Relaxed structures: Fm-3m NaCl(100) on F-43m AlSb(100)

5 cells of NaCl(100) on 4 of AlSb(100), with [031] along [01-1]; the film is strained by −0.7% and −0.7% in the plane and +0.5% along its normal. The learned potential PET-MAD placed the film on the substrate, for up to three pairs of terminations. DFT then relaxed up to 6 Å on each side of the interface, with the rest of the substrate held and the rest of the film rigid, and the same atoms of each slab alone.

The interface (32 Al, 35 Cl, 35 Na and 32 Sb atoms), relaxed in r2SCAN+rVV10:
134
Lattice="0 8.7189 0 -8.7189 0 0 0 0 56" pbc="T T F"
Sb -6.259 0.012 7.011
Sb -2.444 0.012 7.005
Sb -6.804 4.372 7.005
Sb -1.899 4.371 7.011
Al -8.712 0.039 7.743
Al -4.352 4.399 7.743
Al -6.523 2.194 8.591
Al -2.176 2.189 8.591
Al -6.535 6.549 8.591
Al -2.163 6.553 8.591
Sb -8.709 2.143 10.183
Sb -4.35 2.217 10.189
Sb -4.349 6.503 10.183
Sb -8.709 6.577 10.189
Al -4.359 0 11.721
Al 0 0 11.721
Al -4.359 4.359 11.721
Al 0 4.359 11.721
Sb -6.539 0 13.262
Sb -2.18 0 13.262
Sb -6.539 4.359 13.262
Sb -2.18 4.359 13.262
Al -6.539 2.18 14.804
Al -2.18 2.18 14.804
Al -6.539 6.539 14.804
Al -2.18 6.539 14.804
Sb -4.359 2.18 16.345
Sb 0 2.18 16.345
Sb -4.359 6.539 16.345
Sb 0 6.539 16.345
Al -4.359 0 17.886
Al 0 0 17.886
Al -4.359 4.359 17.886
Al 0 4.359 17.886
Sb -6.539 0 19.427
Sb -2.18 0 19.427
Sb -6.539 4.359 19.427
Sb -2.18 4.359 19.427
Al -6.539 2.18 20.969
Al -2.18 2.18 20.969
Al -6.539 6.539 20.969
Al -2.18 6.539 20.969
Sb -4.359 2.18 22.51
Sb 0 2.18 22.51
Sb -4.359 6.539 22.51
Sb 0 6.539 22.51
Al -4.359 0 24.051
Al 0 0 24.051
Al -4.359 4.359 24.051
Al 0 4.359 24.051
Sb -6.527 0.019 25.606
Sb -2.184 0.011 25.578
Sb -6.549 4.333 25.606
Sb -2.175 4.352 25.577
Al -2.183 2.183 27.15
Al -6.525 6.535 27.12
Al -2.171 6.54 27.118
Al -6.543 2.175 27.213
Sb -4.349 6.125 28.701
Sb -8.701 6.956 28.689
Sb -0.047 1.975 28.815
Sb -4.328 2.382 28.812
Al -0.391 4.499 29.303
Al -3.916 8.585 29.287
Cl -1.166 4.749 31.628
Cl -3.023 8.372 31.576
Na -2.077 2.194 31.925
Na -3.948 5.605 31.878
Na -0.222 7.546 31.855
Cl -6.448 6.576 32.25
Na -5.679 0.528 32.279
Na -7.186 3.905 32.273
Cl -8.209 1.374 32.418
Cl -4.65 3.054 32.428
Cl -3.772 5.745 34.885
Cl -0.385 7.405 34.883
Cl -5.533 0.454 35.032
Cl -2.075 2.21 34.958
Cl -7.336 3.973 35.031
Na -1.218 4.809 35.025
Na -6.439 6.574 34.977
Na -2.936 8.335 35.038
Na -8.188 1.314 35.064
Na -4.681 3.114 35.069
Na -5.564 0.47 37.792
Cl -8.18 1.341 37.792
Na -2.076 2.213 37.792
Cl -4.692 3.085 37.792
Na -7.308 3.957 37.792
Cl -1.205 4.829 37.792
Na -3.82 5.701 37.792
Cl -6.436 6.573 37.792
Na -0.333 7.445 37.792
Cl -2.948 8.317 37.792
Cl -5.564 0.47 40.582
Na -8.18 1.341 40.582
Cl -2.076 2.213 40.582
Na -4.692 3.085 40.582
Cl -7.308 3.957 40.582
Na -1.205 4.829 40.582
Cl -3.82 5.701 40.582
Na -6.436 6.573 40.582
Cl -0.333 7.445 40.582
Na -2.948 8.317 40.582
Na -5.564 0.47 43.372
Cl -8.18 1.341 43.372
Na -2.076 2.213 43.372
Cl -4.692 3.085 43.372
Na -7.308 3.957 43.372
Cl -1.205 4.829 43.372
Na -3.82 5.701 43.372
Cl -6.436 6.573 43.372
Na -0.333 7.445 43.372
Cl -2.948 8.317 43.372
Cl -5.561 0.47 46.149
Cl -2.073 2.213 46.149
Cl -7.304 3.957 46.149
Cl -3.817 5.701 46.149
Cl -0.329 7.445 46.149
Na -8.168 1.347 46.179
Na -4.68 3.091 46.179
Na -1.192 4.834 46.179
Na -6.424 6.578 46.179
Na -2.936 8.322 46.179
Na -5.559 0.47 48.895
Na -2.071 2.213 48.895
Na -7.302 3.957 48.895
Na -3.815 5.701 48.895
Na -0.327 7.445 48.895
Cl -8.175 1.34 49.004
Cl -4.688 3.084 49.004
Cl -1.2 4.828 49.004
Cl -6.432 6.572 49.004
Cl -2.944 8.315 49.004

The strained slab of Fm-3m NaCl(100) alone (35 Cl and 35 Na atoms), relaxed in r2SCAN+rVV10:
70
Lattice="0 8.7189 0 -8.7189 0 0 0 0 30.24" pbc="T T F"
Cl -8.172 1.344 6.702
Cl -4.675 3.084 6.701
Cl -1.194 4.829 6.705
Cl -6.426 6.573 6.7
Cl -2.942 8.317 6.705
Na -5.555 0.471 6.809
Na -2.065 2.209 6.816
Na -7.296 3.959 6.809
Na -3.809 5.7 6.814
Na -0.323 7.445 6.81
Cl -5.559 0.473 9.55
Na -8.171 1.344 9.514
Na -4.682 3.089 9.513
Cl -7.298 3.959 9.549
Na -1.197 4.825 9.518
Na -6.427 6.575 9.513
Cl -0.326 7.446 9.549
Na -2.945 8.314 9.511
Cl -2.071 2.212 9.553
Cl -3.813 5.706 9.552
Na -5.558 0.472 12.328
Cl -8.174 1.344 12.328
Na -2.07 2.216 12.328
Cl -4.686 3.088 12.328
Na -7.302 3.96 12.328
Cl -1.198 4.832 12.328
Na -3.814 5.704 12.328
Cl -6.43 6.575 12.328
Na -0.327 7.447 12.328
Cl -2.942 8.319 12.328
Cl -5.558 0.472 15.118
Na -8.174 1.344 15.118
Cl -2.07 2.216 15.118
Na -4.686 3.088 15.118
Cl -7.302 3.96 15.118
Na -1.198 4.832 15.118
Cl -3.814 5.704 15.118
Na -6.43 6.575 15.118
Cl -0.327 7.447 15.118
Na -2.942 8.319 15.118
Na -5.558 0.472 17.908
Cl -8.174 1.344 17.908
Na -2.07 2.216 17.908
Cl -4.686 3.088 17.908
Na -7.302 3.96 17.908
Cl -1.198 4.832 17.908
Na -3.814 5.704 17.908
Cl -6.43 6.575 17.908
Na -0.327 7.447 17.908
Cl -2.942 8.319 17.908
Cl -5.554 0.472 20.685
Na -8.161 1.349 20.715
Cl -2.067 2.216 20.685
Na -4.674 3.093 20.715
Cl -7.298 3.96 20.685
Na -1.186 4.837 20.715
Cl -3.811 5.704 20.685
Na -6.418 6.581 20.715
Cl -0.323 7.447 20.685
Na -2.93 8.325 20.715
Na -5.552 0.472 23.431
Na -2.065 2.216 23.431
Na -7.296 3.96 23.431
Na -3.809 5.704 23.431
Na -0.321 7.447 23.431
Cl -8.169 1.343 23.54
Cl -4.682 3.087 23.54
Cl -1.194 4.83 23.54
Cl -6.426 6.574 23.54
Cl -2.938 8.318 23.54

The interface (32 Al, 35 Cl, 35 Na and 32 Sb atoms), relaxed in r2SCAN+rVV10:
134
Lattice="0 8.7189 0 -8.7189 0 0 0 0 60.48" pbc="T T F"
Sb -2.275 0.003 7.517
Sb -6.635 4.363 7.517
Al -2.163 1.557 9.525
Al -6.527 2.814 9.531
Al -6.522 5.917 9.525
Al -2.167 7.173 9.531
Sb -8.706 2.181 10.926
Sb -4.342 2.196 10.92
Sb -4.346 6.54 10.926
Sb -8.702 6.556 10.92
Al -8.699 0.006 12.483
Al -4.381 0.01 12.471
Al -4.339 4.366 12.483
Al -0.022 4.369 12.471
Sb -6.539 0 14.011
Sb -2.18 0 14.011
Sb -6.539 4.359 14.011
Sb -2.18 4.359 14.011
Al -6.539 2.18 15.552
Al -2.18 2.18 15.552
Al -6.539 6.539 15.552
Al -2.18 6.539 15.552
Sb -4.359 2.18 17.093
Sb 0 2.18 17.093
Sb -4.359 6.539 17.093
Sb 0 6.539 17.093
Al -4.359 0 18.635
Al 0 0 18.635
Al -4.359 4.359 18.635
Al 0 4.359 18.635
Sb -6.539 0 20.176
Sb -2.18 0 20.176
Sb -6.539 4.359 20.176
Sb -2.18 4.359 20.176
Al -6.539 2.18 21.717
Al -2.18 2.18 21.717
Al -6.539 6.539 21.717
Al -2.18 6.539 21.717
Sb -4.359 2.18 23.259
Sb 0 2.18 23.259
Sb -4.359 6.539 23.259
Sb 0 6.539 23.259
Al -4.359 0 24.8
Al 0 0 24.8
Al -4.359 4.359 24.8
Al 0 4.359 24.8
Sb -6.539 0 26.341
Sb -2.18 0 26.341
Sb -6.539 4.359 26.341
Sb -2.18 4.359 26.341
Al -6.532 2.192 27.874
Al -2.178 2.16 27.909
Al -6.546 6.52 27.903
Al -2.193 6.558 27.87
Sb -0.037 6.539 29.449
Sb -8.686 2.167 29.456
Sb -4.381 2.23 29.462
Sb -4.345 6.593 29.458
Al -5.006 0.055 30.884
Al -0.642 4.344 30.852
Al -3.726 4.416 30.878
Al -8.085 8.698 30.884
Sb -2.175 4.029 32.832
Sb -6.543 8.462 32.876
Cl -4.513 0.502 36.106
Cl -1.03 2.256 36.124
Cl -6.263 4.007 36.081
Cl -2.783 5.741 36.132
Cl -8.019 7.492 36.133
Na -7.129 1.399 36.161
Na -3.655 3.119 36.204
Na -0.159 4.874 36.213
Na -5.397 6.608 36.192
Na -1.906 8.361 36.22
Na -4.524 0.509 38.934
Cl -7.134 1.386 38.941
Na -1.029 2.254 38.936
Na -6.265 3.998 38.921
Na -2.78 5.74 38.943
Na -8.007 7.492 38.943
Cl -3.651 3.123 38.954
Cl -0.16 4.872 38.958
Cl -5.396 6.613 38.952
Cl -1.907 8.358 38.963
Cl -4.523 0.511 41.742
Na -7.139 1.383 41.742
Cl -1.036 2.254 41.742
Na -3.651 3.126 41.742
Cl -6.267 3.998 41.742
Na -0.164 4.87 41.742
Cl -2.779 5.742 41.742
Na -5.395 6.614 41.742
Cl -8.011 7.486 41.742
Na -1.907 8.358 41.742
Na -4.523 0.511 44.532
Cl -7.139 1.383 44.532
Na -1.036 2.254 44.532
Cl -3.651 3.126 44.532
Na -6.267 3.998 44.532
Cl -0.164 4.87 44.532
Na -2.779 5.742 44.532
Cl -5.395 6.614 44.532
Na -8.011 7.486 44.532
Cl -1.907 8.358 44.532
Cl -4.523 0.511 47.322
Na -7.139 1.383 47.322
Cl -1.036 2.254 47.322
Na -3.651 3.126 47.322
Cl -6.267 3.998 47.322
Na -0.164 4.87 47.322
Cl -2.779 5.742 47.322
Na -5.395 6.614 47.322
Cl -8.011 7.486 47.322
Na -1.907 8.358 47.322
Na -4.511 0.516 50.128
Cl -7.135 1.383 50.099
Na -1.023 2.26 50.128
Cl -3.648 3.126 50.099
Na -6.255 4.004 50.128
Cl -0.16 4.87 50.099
Na -2.767 5.747 50.128
Cl -5.391 6.614 50.099
Na -7.998 7.491 50.128
Cl -1.904 8.358 50.099
Na -7.133 1.383 52.844
Na -3.646 3.126 52.844
Na -0.158 4.87 52.844
Na -5.389 6.614 52.844
Na -1.902 8.358 52.844
Cl -4.519 0.509 52.954
Cl -1.031 2.253 52.954
Cl -6.263 3.997 52.954
Cl -2.775 5.741 52.954
Cl -8.006 7.484 52.954
